Relaxed structures: Pnma LaYO3(100) on Ia-3 Dy2O3(110)

3 cells of LaYO3(100) on 2 of Dy2O3(110), with [01-1] along [001]; the film is strained by +4.0% and +1.7% in the plane and −2.1% along its normal. The learned potential PET-MAD placed the film on the substrate, for up to three pairs of terminations. DFT then relaxed up to 6 Å on each side of the interface, with the rest of the substrate held and the rest of the film rigid, and the same atoms of each slab alone.

The interface (80 Dy, 36 La, 228 O and 36 Y atoms), relaxed in r2SCAN+rVV10:
380
Lattice="6.1025 8.6302 0 -12.205 8.6302 0 0 0 50.4" pbc="T T F"
O 0.855 4.252 7.574
O -8.381 10.965 7.636
O 0.773 10.965 7.636
O -2.197 12.883 7.574
O -2.51 5.915 7.792
O -6.71 6.97 7.833
O 2.444 6.97 7.833
Dy -7.895 8.844 7.761
Dy 1.259 8.844 7.761
O -5.561 14.545 7.792
Dy 1.538 2.22 7.941
Dy -1.514 10.85 7.941
Dy -4.55 6.518 7.97
Dy 4.603 6.518 7.97
O -0.663 1.954 8.144
Dy -1.242 4.162 8.119
O -3.714 10.584 8.144
Dy -4.293 12.792 8.119
O -9.94 8.647 8.183
O -0.786 8.647 8.183
Dy -7.433 5.336 9.286
Dy 1.72 5.336 9.286
O -3.91 7.819 9.524
O 5.244 7.819 9.524
O -5.121 5.219 9.563
Dy -1.712 7.254 9.599
O -6.963 9.442 9.585
O 2.191 9.442 9.585
O -8.172 13.849 9.563
Dy -4.764 15.884 9.599
Dy -7.804 11.621 9.675
Dy 1.349 11.621 9.675
O -2.562 3.377 9.82
O -0.466 5.39 9.821
O -5.613 12.008 9.82
O -3.517 14.021 9.821
Dy -1.689 1.255 9.926
O 2.08 3.1 9.86
Dy -4.74 9.885 9.926
O -0.971 11.73 9.86
O -9.888 8.53 11.236
O -0.734 8.53 11.236
O -7.102 6.427 11.311
O 2.052 6.427 11.311
Dy -4.781 6.618 11.355
Dy 4.372 6.618 11.355
O -0.462 2.306 11.5
O -3.514 10.936 11.5
Dy -1.512 4.323 11.575
O -2.577 6.33 11.639
Dy -7.633 8.63 11.588
Dy 1.521 8.63 11.588
Dy -4.564 12.954 11.575
O -5.628 14.96 11.639
Dy -10.474 10.652 11.803
Dy -1.32 10.652 11.803
O -8.157 10.84 11.803
O 0.997 10.84 11.803
O -5.364 8.703 11.898
O 3.79 8.703 11.898
Dy -10.483 7.412 13.2
Dy -1.329 7.412 13.2
O -2.576 3.229 13.276
O -5.106 5.572 13.286
O -5.628 11.86 13.276
O -8.157 14.202 13.286
Dy -1.329 1.357 13.441
O -0.475 5.247 13.364
Dy -7.431 5.672 13.441
Dy 1.722 5.672 13.441
Dy -4.38 9.987 13.441
O -3.526 13.878 13.364
O 2.054 3.459 13.518
O -0.997 12.089 13.518
O -8.301 7.831 13.596
O 0.852 7.831 13.596
O -11.353 9.435 13.606
O -2.199 9.435 13.606
Dy -4.774 3.375 13.682
Dy -7.825 12.006 13.682
O -5.25 8.624 14.99
O 3.904 8.624 14.99
Dy -1.722 4.454 15.069
O -2.324 6.708 15.078
Dy -4.774 13.084 15.069
O -5.375 15.338 15.078
O -8.427 10.47 15.221
O 0.727 10.47 15.221
Dy 1.526 2.158 15.309
Dy -4.577 6.473 15.309
Dy 4.577 6.473 15.309
Dy -1.526 10.788 15.309
O -0.727 2.476 15.398
O -3.779 11.106 15.398
O -6.83 6.237 15.541
O 2.324 6.237 15.541
O -3.904 4.321 15.629
Dy -7.431 8.491 15.55
Dy 1.722 8.491 15.55
O -6.955 12.951 15.629
Dy -1.329 0.94 16.937
Dy -4.38 9.57 16.937
O 2.199 3.51 17.013
O -0.852 5.114 17.023
O -0.852 12.14 17.013
O -3.904 13.744 17.023
O -11.208 9.486 17.101
O -2.054 9.486 17.101
Dy -1.722 7.273 17.178
Dy -7.825 11.588 17.178
Dy 1.329 11.588 17.178
Dy -4.774 15.904 17.178
O -4.048 7.374 17.333
O 5.106 7.374 17.333
O -8.679 7.698 17.255
O 0.475 7.698 17.255
O -6.577 9.716 17.343
O 2.576 9.716 17.343
Dy -7.825 5.533 17.419
Dy 1.329 5.533 17.419
O -3.779 4.233 18.727
O -6.83 12.863 18.727
O -0.997 2.112 18.815
Dy 1.329 2.297 18.806
O -4.048 10.743 18.815
Dy -1.722 10.927 18.806
Dy -1.526 4.315 19.047
O -6.577 6.612 18.958
O 2.576 6.612 18.958
Dy -7.628 8.63 19.047
Dy 1.526 8.63 19.047
Dy -4.577 12.945 19.047
O -8.679 10.648 19.135
O 0.475 10.648 19.135
Dy -4.38 6.334 19.287
O -2.054 6.518 19.278
Dy -7.431 14.964 19.287
O -5.106 15.148 19.278
O 0.727 4.397 19.366
O -2.324 13.028 19.366
Dy -4.367 3.121 20.668
O 0.465 7.471 20.68
O -2.062 9.818 20.705
Dy -7.436 11.718 20.672
O -8.679 7.602 20.796
O 2.625 9.575 20.751
Dy 1.717 5.607 20.908
Dy -7.424 5.723 20.939
O -6.598 9.57 20.916
Dy -4.382 9.931 20.861
O -11.2 9.988 20.854
Dy -1.306 1.428 20.951
O -4.064 7.739 20.996
O 5.135 7.795 20.987
O -2.21 3.566 21.145
O -5.285 5.132 21.067
Dy -1.737 7.641 21.107
O -5.222 12.128 21.07
O -8.269 13.74 21.062
Dy -10.877 7.765 21.173
Dy 1.378 8.705 22.368
O 0.727 10.884 22.436
O -8.509 11.154 22.543
O -2.041 12.928 22.514
O 0.662 4.435 22.624
Dy -7.893 8.84 22.648
O -2.388 6.19 22.7
O 2.38 6.763 22.711
Dy -1.48 10.752 22.708
O -5.144 14.723 22.672
Dy -7.599 15.114 22.767
Dy -4.61 6.392 22.863
O -3.743 10.515 22.92
Dy -4.226 12.749 22.921
Dy 1.467 2.244 22.992
O -6.835 6.831 22.973
O -0.791 8.622 23.024
O -0.789 2.018 23.058
O -10.006 8.703 23.174
Dy -1.49 4.177 23.312
O -6.585 16.45 24.094
O -4.892 4.656 24.234
O 2.373 9.15 24.244
Dy 1.577 5.587 24.383
Dy -1.885 7.521 24.446
Dy -5.152 9.846 24.543
Dy -1.022 13.658 24.452
O -4.042 7.902 24.551
Dy 1.409 11.104 24.552
Dy -7.805 12.037 24.563
O -5.503 12.1 24.552
Dy -4.592 15.735 24.56
O 3.884 5.557 24.732
Dy 4.5 9.459 24.733
O -7.292 9.799 24.656
O -1.085 11.385 24.812
O 2.131 3.434 24.855
O -0.832 5.657 24.91
O -3.105 14.032 25.241
O -2.561 2.928 25.3
O 0.157 1.433 26.207
O -5.981 6.301 26.215
O -5.614 14.996 26.402
O 1.229 6.331 26.458
O -1.849 8.213 26.586
O 0.821 10.476 26.574
O -5.271 9.906 26.668
O -8.875 8.226 26.841
O -7.393 12.291 26.838
O 3.861 8.451 26.869
La -4.68 12.763 26.856
Y -7.764 14.83 26.917
Y -1.392 10.567 27.026
La 1.613 3.692 27.154
La -4.759 4.22 27.21
Y -1.075 6.063 27.172
La -4.359 7.822 27.167
Y -7.561 10.033 27.15
Y -7.874 6.32 27.302
Y -1.624 2.118 27.356
La 1.567 8.426 27.373
O -0.931 12.716 27.533
La -11.086 8.438 27.642
O -0.645 4.03 27.799
O -3.285 5.83 28.106
O -9.552 10.703 28.306
O -3.256 11.19 28.279
O -3.465 14.097 28.424
O 2.941 5.292 28.462
O -3.325 2.77 28.56
O -6.527 6.897 29.002
O -0.284 6.853 29.014
O -0.477 10.005 29.04
O -6.581 15.327 28.973
O -0.442 1.282 29.093
O -6.763 10.14 29.187
O -3.837 8.326 29.699
O 2.271 8.352 29.723
La -7.794 12.545 29.834
La -1.79 12.581 29.833
O -10.061 8.288 29.935
Y -4.641 10.454 29.983
La -1.65 4.012 30.064
Y 1.532 6.144 30.118
Y 1.436 10.529 30.141
Y -4.688 6.259 30.2
Y -10.758 10.446 30.246
Y -4.684 14.751 30.169
O -5.393 4.084 30.361
La 4.579 8.248 30.409
La -1.482 8.369 30.381
O -5.439 12.605 30.407
O 0.748 3.998 30.512
La -7.682 8.385 30.478
O -2.834 2.458 31.325
O -2.821 5.54 31.319
O 3.281 5.541 31.319
O -8.937 11.088 31.325
O -2.834 11.088 31.325
O -2.821 14.171 31.319
O 0.23 1.232 31.983
O -5.893 6.781 31.975
O 0.21 6.781 31.975
O -5.873 9.862 31.983
O 0.23 9.862 31.983
O -5.893 15.411 31.975
O -8.518 8.314 32.787
O -2.415 8.314 32.787
O 3.687 8.314 32.787
La -4.584 3.996 32.882
La 1.518 3.996 32.882
La -4.584 12.627 32.882
Y -1.629 1.843 33.139
Y -7.731 6.158 33.139
Y -1.629 6.158 33.139
Y -7.731 10.474 33.139
Y -1.629 10.474 33.139
Y -7.731 14.788 33.139
La -10.878 8.323 33.392
La -4.775 8.323 33.392
La 1.327 8.323 33.392
O -0.843 4 33.491
O -6.945 12.63 33.491
O -0.843 12.63 33.491
O -3.476 5.546 34.297
O 2.626 5.546 34.297
O -9.589 11.088 34.291
O -3.487 11.088 34.291
O 2.616 11.088 34.291
O -3.476 14.176 34.297
O -0.417 1.222 34.949
O -6.52 9.852 34.949
O -0.418 9.852 34.949
O -6.54 6.767 34.96
O -0.437 6.767 34.96
O -6.54 15.397 34.96
O -10 8.318 35.76
O -3.897 8.318 35.76
O 2.205 8.318 35.76
La -1.725 4.007 35.859
La -7.828 12.637 35.859
La -1.725 12.637 35.859
Y -4.681 6.16 36.112
Y 1.421 6.16 36.112
Y -10.783 10.474 36.11
Y -4.68 10.474 36.11
Y 1.422 10.474 36.11
Y -4.681 14.79 36.112
La -7.633 8.312 36.366
La -1.53 8.312 36.366
La 4.572 8.312 36.366
O -5.467 4.001 36.466
O 0.635 4.001 36.466
O -5.467 12.631 36.466
O -2.834 2.458 37.271
O -2.821 5.54 37.266
O 3.281 5.541 37.266
O -8.937 11.088 37.271
O -2.834 11.088 37.271
O -2.821 14.171 37.266
O 0.23 1.232 37.93
O -5.893 6.781 37.921
O 0.21 6.781 37.921
O -5.873 9.862 37.93
O 0.23 9.862 37.93
O -5.893 15.411 37.921
La -4.599 3.986 38.794
La 1.503 3.986 38.794
La -4.599 12.617 38.794
O -8.44 8.311 38.91
O -2.337 8.311 38.91
O 3.765 8.311 38.91
Y -1.59 1.853 39.114
Y -7.691 6.139 39.114
Y -1.589 6.139 39.114
Y -7.693 10.483 39.114
Y -1.59 10.483 39.114
Y -7.691 14.769 39.114
La -10.93 8.318 39.408
La -4.827 8.318 39.408
La 1.275 8.318 39.408
O -0.847 3.994 39.514
O -6.949 12.625 39.514
O -0.847 12.625 39.514
O -3.552 5.598 40.126
O 2.55 5.598 40.126
O -9.668 10.992 40.117
O -3.565 10.992 40.117
O 2.537 10.992 40.117
O -3.552 14.228 40.126
O -0.263 1.194 40.883
O -6.361 6.796 40.88
O -0.259 6.796 40.88
O -6.365 9.825 40.883
O -0.263 9.825 40.883
O -6.361 15.427 40.88
O -10.096 8.311 41.778
O -3.993 8.311 41.778
O 2.109 8.311 41.778
La -1.472 4.001 41.964
Y -4.445 6.048 41.994
Y 1.658 6.048 41.994
Y -10.549 10.574 41.999
Y -4.446 10.574 41.999
Y 1.656 10.574 41.999
La -7.574 12.631 41.964
La -1.472 12.631 41.964
Y -4.445 14.678 41.994
La -7.807 8.313 42.09
La -1.704 8.313 42.09
La 4.398 8.313 42.09
O -5.311 3.996 42.358
O 0.791 3.996 42.358
O -5.311 12.627 42.358
O -2.402 1.997 42.791
O -2.4 6.003 42.791
O 3.702 6.003 42.791
O -8.504 10.627 42.791
O -2.402 10.627 42.791
O -2.4 14.633 42.791

The strained slab of Pnma LaYO3(100) alone (36 La, 108 O and 36 Y atoms), relaxed in r2SCAN+rVV10:
180
Lattice="6.1025 8.6302 0 -12.205 8.6302 0 0 0 30.24" pbc="T T F"
O 0.615 1.664 6.971
O -5.485 6.317 6.957
O 0.617 6.321 6.959
O -5.479 10.288 6.986
O 0.619 10.29 6.981
O -5.481 14.957 6.973
O -8.373 8.312 7.398
O -2.271 8.31 7.4
O 3.83 8.31 7.402
La -4.777 3.999 7.676
La 1.327 3.997 7.672
La -4.773 12.629 7.681
Y -1.425 1.731 7.758
Y -7.524 6.26 7.752
Y -1.421 6.259 7.752
La -10.654 8.313 7.806
La -4.552 8.294 7.807
La 1.548 8.299 7.807
Y -7.523 10.362 7.759
Y -1.423 10.361 7.759
Y -7.524 14.89 7.754
O -0.968 3.997 7.947
O -7.071 12.626 7.942
O -0.968 12.627 7.945
O -3.325 2.473 8.877
O -3.332 5.537 8.869
O 2.77 5.531 8.869
O -9.433 11.097 8.87
O -3.324 11.105 8.878
O -3.325 14.161 8.874
O -0.527 1.316 9.636
O -6.611 6.694 9.617
O -0.513 6.686 9.621
O -6.641 9.962 9.647
O -0.533 9.955 9.642
O -6.627 15.302 9.632
O -10.022 8.313 10.257
O -3.918 8.314 10.258
O 2.183 8.312 10.258
La -1.778 3.995 10.354
La -7.877 12.625 10.353
La -1.778 12.622 10.354
Y -4.66 6.173 10.646
Y 1.443 6.171 10.645
Y -10.764 10.455 10.64
Y -4.661 10.454 10.639
Y 1.441 10.454 10.639
Y -4.66 14.803 10.644
O -5.409 4.001 10.821
O 0.691 3.999 10.824
O -5.408 12.63 10.82
La -7.673 8.31 10.954
La -1.569 8.308 10.954
La 4.532 8.306 10.955
O -2.856 2.457 11.828
O -2.843 5.539 11.822
O 3.26 5.539 11.822
O -8.958 11.087 11.828
O -2.856 11.087 11.828
O -2.843 14.169 11.822
O 0.208 1.231 12.486
O -5.914 6.78 12.478
O 0.189 6.78 12.478
O -5.894 9.861 12.486
O 0.208 9.861 12.486
O -5.914 15.41 12.478
O -8.539 8.312 13.29
O -2.437 8.312 13.29
O 3.666 8.312 13.29
La -4.605 3.995 13.385
La 1.497 3.995 13.385
La -4.605 12.625 13.385
Y -1.65 1.842 13.641
Y -7.753 6.156 13.642
Y -1.65 6.156 13.642
Y -7.752 10.472 13.641
Y -1.65 10.472 13.641
Y -7.753 14.787 13.642
La -10.899 8.322 13.895
La -4.797 8.322 13.895
La 1.306 8.322 13.895
O -0.864 3.999 13.993
O -6.967 12.629 13.993
O -0.864 12.629 13.993
O -3.497 5.545 14.8
O 2.605 5.545 14.8
O -9.611 11.086 14.794
O -3.508 11.086 14.794
O 2.595 11.086 14.794
O -3.497 14.175 14.8
O -0.439 1.221 15.452
O -6.561 6.766 15.463
O -0.459 6.766 15.463
O -6.541 9.851 15.452
O -0.439 9.851 15.452
O -6.561 15.396 15.463
O -10.021 8.316 16.263
O -3.919 8.316 16.263
O 2.184 8.316 16.263
La -1.746 4.006 16.362
La -7.849 12.636 16.362
La -1.747 12.636 16.362
Y -4.702 6.159 16.615
Y 1.4 6.159 16.615
Y -10.804 10.473 16.613
Y -4.702 10.473 16.613
Y 1.401 10.473 16.613
Y -4.703 14.789 16.615
La -7.654 8.31 16.869
La -1.552 8.31 16.869
La 4.551 8.31 16.869
O -5.489 3.999 16.969
O 0.614 3.999 16.969
O -5.489 12.63 16.969
O -2.856 2.457 17.774
O -2.843 5.539 17.769
O 3.26 5.539 17.769
O -8.958 11.087 17.774
O -2.856 11.087 17.774
O -2.843 14.169 17.769
O 0.208 1.231 18.433
O -5.914 6.78 18.424
O 0.189 6.78 18.424
O -5.894 9.861 18.433
O 0.208 9.861 18.433
O -5.914 15.41 18.424
La -4.62 3.985 19.297
La 1.482 3.985 19.297
La -4.62 12.615 19.297
O -8.461 8.309 19.413
O -2.359 8.309 19.413
O 3.744 8.309 19.413
Y -1.612 1.852 19.617
Y -7.713 6.138 19.617
Y -1.61 6.138 19.617
Y -7.714 10.482 19.617
Y -1.612 10.482 19.617
Y -7.713 14.768 19.617
La -10.951 8.317 19.911
La -4.849 8.317 19.911
La 1.254 8.317 19.911
O -0.868 3.993 20.017
O -6.971 12.623 20.017
O -0.868 12.623 20.017
O -3.574 5.597 20.629
O 2.529 5.597 20.629
O -9.689 10.991 20.62
O -3.587 10.991 20.62
O 2.516 10.991 20.62
O -3.574 14.227 20.629
O -0.284 1.193 21.386
O -6.383 6.795 21.383
O -0.28 6.795 21.383
O -6.387 9.823 21.386
O -0.284 9.823 21.386
O -6.383 15.425 21.383
O -10.117 8.31 22.281
O -4.015 8.31 22.281
O 2.088 8.31 22.281
La -1.493 4 22.467
Y -4.466 6.047 22.497
Y 1.636 6.047 22.497
Y -10.57 10.572 22.502
Y -4.468 10.572 22.502
Y 1.635 10.572 22.502
La -7.596 12.63 22.467
La -1.493 12.63 22.467
Y -4.466 14.677 22.497
La -7.828 8.312 22.593
La -1.726 8.312 22.593
La 4.377 8.312 22.593
O -5.333 3.995 22.861
O 0.77 3.995 22.861
O -5.333 12.625 22.861
O -2.423 1.995 23.294
O -2.421 6.002 23.294
O 3.681 6.002 23.294
O -8.526 10.626 23.294
O -2.423 10.626 23.294
O -2.421 14.632 23.294

The interface (80 Dy, 36 La, 228 O and 36 Y atoms), relaxed in r2SCAN+rVV10:
380
Lattice="6.1025 8.6302 0 -12.205 8.6302 0 0 0 50.4" pbc="T T F"
O -3.74 7.994 7.636
O 5.414 7.994 7.636
O -7.06 9.449 7.625
O 2.094 9.449 7.625
O -5.233 5.131 7.707
Dy 1.732 5.115 7.668
Dy -1.32 13.746 7.668
O -8.284 13.761 7.707
O -0.434 5.513 7.833
O -3.485 14.143 7.833
Dy -1.75 7.255 7.886
Dy -7.833 11.553 7.87
Dy 1.32 11.553 7.87
Dy -4.801 15.885 7.886
O 2.042 3.065 7.957
O -2.672 3.267 8.021
Dy -4.907 9.812 8.046
Dy 4.247 9.812 8.046
O -1.009 11.695 7.957
O -5.723 11.897 8.021
Dy -4.766 6.594 9.25
Dy 4.388 6.594 9.25
O -9.911 8.537 9.255
O -0.758 8.537 9.255
O -7.12 6.392 9.381
O 2.034 6.392 9.381
O -0.49 2.267 9.539
Dy -1.495 4.277 9.505
O -3.541 10.897 9.539
Dy -4.546 12.907 9.505
Dy -7.655 8.612 9.571
Dy 1.499 8.612 9.571
O -2.559 6.322 9.658
O -5.611 14.952 9.658
O -5.421 8.723 9.906
O 3.733 8.723 9.906
Dy -10.522 10.642 9.857
Dy -1.368 10.642 9.857
O -8.19 10.804 9.896
O 0.964 10.804 9.896
O -2.567 3.245 11.32
O -5.09 5.603 11.297
Dy -1.329 7.393 11.272
O -5.618 11.875 11.32
O -8.141 14.234 11.297
Dy -4.38 16.023 11.272
O -0.474 5.253 11.403
O -3.526 13.883 11.403
Dy -1.348 1.363 11.483
Dy -7.429 5.671 11.499
Dy 1.725 5.671 11.499
Dy -4.399 9.993 11.483
O 2.048 3.466 11.569
O -8.321 7.826 11.642
O 0.833 7.826 11.642
O -1.004 12.096 11.569
Dy -4.761 3.39 11.721
O -11.358 9.418 11.659
O -2.204 9.418 11.659
Dy -7.813 12.021 11.721
O -5.25 8.624 13.034
O 3.904 8.624 13.034
Dy -1.722 4.454 13.113
O -2.324 6.708 13.122
Dy -4.774 13.084 13.113
O -5.375 15.338 13.122
O -8.427 10.47 13.265
O 0.727 10.47 13.265
Dy 1.526 2.158 13.354
O -0.727 2.476 13.442
Dy -4.577 6.473 13.354
Dy 4.577 6.473 13.354
Dy -1.526 10.788 13.354
O -3.779 11.106 13.442
O -6.83 6.237 13.585
O 2.324 6.237 13.585
Dy -7.431 8.491 13.594
Dy 1.722 8.491 13.594
O -3.904 4.321 13.673
O -6.955 12.951 13.673
Dy -1.329 0.94 14.981
Dy -4.38 9.57 14.981
O 2.199 3.51 15.057
O -0.852 5.114 15.067
O -11.208 9.486 15.145
O -2.054 9.486 15.145
O -0.852 12.14 15.057
O -3.904 13.744 15.067
Dy -1.722 7.273 15.222
Dy -7.825 11.588 15.222
Dy 1.329 11.588 15.222
Dy -4.774 15.904 15.222
O -8.679 7.698 15.299
O 0.475 7.698 15.299
O -4.048 7.374 15.377
O 5.106 7.374 15.377
O -6.577 9.716 15.387
O 2.576 9.716 15.387
Dy -7.825 5.533 15.463
Dy 1.329 5.533 15.463
Dy 1.329 2.297 16.85
O -3.779 4.233 16.771
Dy -1.722 10.927 16.85
O -6.83 12.863 16.771
O -0.997 2.112 16.859
O -4.048 10.743 16.859
O -6.577 6.612 17.002
O 2.576 6.612 17.002
Dy -1.526 4.315 17.09
Dy -7.628 8.63 17.09
Dy 1.526 8.63 17.09
Dy -4.577 12.945 17.09
O -8.679 10.648 17.179
O 0.475 10.648 17.179
Dy -4.38 6.334 17.331
O -2.054 6.518 17.322
Dy -7.431 14.964 17.331
O -5.106 15.148 17.322
O 0.727 4.397 17.41
O -2.324 13.028 17.41
Dy -4.38 3.097 18.718
Dy -7.432 11.727 18.718
O -8.679 7.545 18.794
O 0.475 7.545 18.794
O -11.208 9.887 18.804
O -2.054 9.887 18.804
O -6.577 9.563 18.882
O 2.576 9.563 18.882
Dy -1.329 1.357 18.959
Dy -7.431 5.672 18.959
Dy 1.722 5.672 18.959
O -4.048 7.774 19.036
O 5.106 7.774 19.036
Dy -4.38 9.987 18.959
O -2.199 3.516 19.114
O -5.25 5.12 19.124
O -5.25 12.146 19.114
O -8.301 13.75 19.124
Dy -10.876 7.691 19.2
Dy -1.722 7.691 19.2
O 0.787 4.305 20.47
O -8.458 10.999 20.539
O -2.176 12.919 20.477
Dy -7.838 8.757 20.568
Dy 1.346 8.795 20.614
O 0.778 11.033 20.678
O -5.374 14.817 20.743
O -2.352 6.161 20.781
Dy 4.595 6.528 20.82
O -6.814 6.793 20.847
Dy -10.696 10.759 20.803
Dy -1.499 10.795 20.83
Dy -4.598 6.442 20.867
O 2.326 6.824 20.887
Dy -4.357 12.856 20.985
O -0.73 1.867 21.142
Dy -1.357 4.134 21.097
O -10.005 8.603 21.13
O -3.77 10.555 21.06
O -0.855 8.649 21.251
Dy -7.378 5.287 22.416
Dy 1.695 5.31 22.378
O -7.013 9.511 22.507
O -8.156 13.812 22.489
O -5.158 5.119 22.644
O 5.309 7.749 22.623
O -4.081 7.86 22.606
O 2.321 9.356 22.603
Dy -7.78 11.661 22.596
O 2.083 3.195 22.685
O -5.572 12.046 22.684
O -0.503 5.434 22.845
Dy -1.866 7.214 22.785
Dy -4.861 9.873 22.837
Dy 1.35 11.556 22.834
O -3.496 14.057 22.755
Dy -4.75 15.964 22.773
O -2.526 3.28 22.855
O -1.04 11.633 22.903
Dy -1.626 1.168 23.196
O -7.194 6.828 23.88
O -10.194 9.058 23.998
O -2.974 6.082 24.324
Dy -4.256 12.874 24.328
Dy -7.716 14.975 24.303
O 2.136 6.122 24.394
Dy -7.974 8.769 24.423
Dy -1.675 4.476 24.523
Dy -5.036 6.789 24.457
O -0.735 8.214 24.549
Dy 1.604 8.257 24.455
O -3.642 10.649 24.487
Dy 1.727 2.453 24.603
Dy -1.371 10.278 24.612
O -8.072 11.146 24.735
O 0.87 10.53 24.823
O -5.502 14.608 24.821
O 3.934 8.421 24.904
O -0.466 2.546 24.965
O -5.929 8.729 25.417
O -2.992 13.213 26.075
O -3.045 3.74 26.227
O -9.079 7.846 26.291
O -3.341 7.749 26.443
O -7.922 14.355 26.491
O 2.228 3.338 26.57
O -0.624 5.522 26.596
O -6.018 5.803 26.583
O 1.876 7.946 26.606
La -4.295 9.861 26.78
O -1.644 10.356 26.788
Y -1.174 7.76 26.941
Y -7.602 12.079 26.925
La 1.844 5.638 26.999
La 1.777 10.378 27.047
Y 4.452 7.967 27.116
La -4.364 14.771 27.105
Y -1.085 3.305 27.238
Y -1.216 12.586 27.176
Y -7.089 7.712 27.259
La -3.812 5.609 27.449
La -10.121 9.762 27.61
O -7.841 9.969 27.602
O 4.033 10.007 27.707
O -5.465 11.85 27.858
O -5.614 16.673 28.009
O 0.614 11.892 28.298
O -5.531 8.639 28.466
O 0.199 8.768 28.48
O 0.416 2.559 28.606
O -8.53 7.136 28.949
O -2.341 7.221 28.926
O -2.347 4.108 29.008
O -8.43 12.569 29.005
O 3.694 7.35 29.058
O -2.238 12.617 29.059
O 1.028 5.682 29.555
O -5.11 14.302 29.738
O -5.037 5.757 29.794
La -1.12 10.098 29.815
La -7.188 10.05 29.865
Y -4.3 12.208 29.929
La -1.251 1.375 30.003
Y 1.712 7.893 29.971
Y 1.787 3.58 30.059
Y -4.244 7.882 30.095
Y -4.282 3.612 30.159
Y -10.416 7.676 30.188
O -9.662 9.899 30.151
O -3.524 10.056 30.347
La -7.495 14.302 30.329
La -7.369 5.674 30.442
La -1.28 5.731 30.36
O 2.476 10.05 30.43
O 0.008 2.937 31.273
O -6.107 8.485 31.267
O -0.005 8.485 31.267
O -6.095 11.568 31.273
O 0.008 11.568 31.273
O -6.107 17.116 31.267
O -3.056 4.163 31.931
O -9.139 7.245 31.923
O -3.036 7.245 31.923
O 3.066 7.245 31.923
O -9.158 12.794 31.931
O -3.056 12.794 31.931
O -6.514 5.712 32.735
O -0.411 5.712 32.735
O -6.513 14.342 32.735
La -10.447 10.029 32.83
La -4.345 10.029 32.83
La 1.758 10.029 32.83
Y -1.198 3.552 33.086
Y -7.3 7.868 33.087
Y -1.197 7.868 33.087
Y 4.905 7.868 33.087
Y -7.3 12.182 33.086
Y -1.198 12.182 33.086
La -4.153 5.703 33.34
La 1.949 5.703 33.34
La -4.153 14.333 33.34
O -8.086 10.026 33.438
O -1.984 10.026 33.438
O 4.119 10.026 33.438
O 0.66 2.938 34.239
O -11.555 8.48 34.245
O -5.453 8.48 34.245
O 0.65 8.48 34.245
O -5.442 11.569 34.239
O 0.66 11.569 34.239
O -2.409 4.174 34.897
O -8.492 7.259 34.908
O -2.389 7.259 34.908
O 3.713 7.259 34.908
O -8.511 12.804 34.897
O -2.409 12.804 34.897
O -5.032 5.708 35.708
O 1.071 5.708 35.708
O -5.032 14.338 35.708
La -1.101 1.389 35.807
La -7.204 10.019 35.807
La -1.101 10.019 35.807
Y -4.248 3.552 36.058
Y 1.854 3.552 36.058
Y -10.35 7.866 36.06
Y -4.248 7.866 36.06
Y 1.855 7.866 36.06
Y -4.248 12.182 36.058
La -7.399 5.714 36.314
La -1.296 5.714 36.314
La -7.399 14.344 36.314
O -9.564 10.025 36.414
O -3.461 10.025 36.414
O 2.641 10.025 36.414
O 0.008 2.937 37.219
O -6.107 8.485 37.214
O -0.005 8.485 37.214
O -6.095 11.568 37.219
O 0.008 11.568 37.219
O -6.107 17.116 37.214
O -3.056 4.163 37.878
O -9.139 7.245 37.869
O -3.036 7.245 37.869
O 3.066 7.245 37.869
O -9.158 12.794 37.878
O -3.056 12.794 37.878
La -10.432 10.04 38.742
La -4.33 10.04 38.742
La 1.773 10.04 38.742
O -6.591 5.715 38.858
O -0.489 5.715 38.858
O -6.591 14.345 38.858
Y -1.236 3.542 39.062
Y -7.34 7.887 39.062
Y -1.237 7.887 39.062
Y 4.865 7.887 39.062
Y -7.339 12.173 39.062
Y -1.236 12.173 39.062
La -4.101 5.708 39.356
La 2.001 5.708 39.356
La -4.101 14.338 39.356
O -1.98 1.401 39.462
O -8.082 10.031 39.462
O -1.98 10.031 39.462
O 0.739 3.033 40.065
O -11.479 8.428 40.073
O -5.376 8.428 40.073
O 0.726 8.428 40.073
O -5.363 11.664 40.065
O 0.739 11.664 40.065
O -2.563 4.201 40.831
O -8.67 7.229 40.828
O -2.567 7.229 40.828
O 3.535 7.229 40.828
O -8.666 12.832 40.831
O -2.564 12.832 40.831
O -4.936 5.715 41.726
O 1.167 5.715 41.726
O -4.936 14.345 41.726
La -1.354 1.395 41.912
Y -4.482 3.452 41.947
Y 1.62 3.452 41.947
Y -10.586 7.978 41.942
Y -4.484 7.978 41.942
Y 1.619 7.978 41.942
La -7.457 10.025 41.912
La -1.355 10.025 41.912
Y -4.482 12.082 41.947
La -7.224 5.713 42.038
La -1.122 5.713 42.038
La -7.224 14.343 42.038
O -9.72 10.03 42.306
O -3.618 10.03 42.306
O 2.485 10.03 42.306
O -0.425 3.399 42.739
O -6.529 8.023 42.739
O -0.426 8.023 42.739
O -6.527 12.029 42.739
O -0.424 12.029 42.739
O -6.529 16.653 42.739
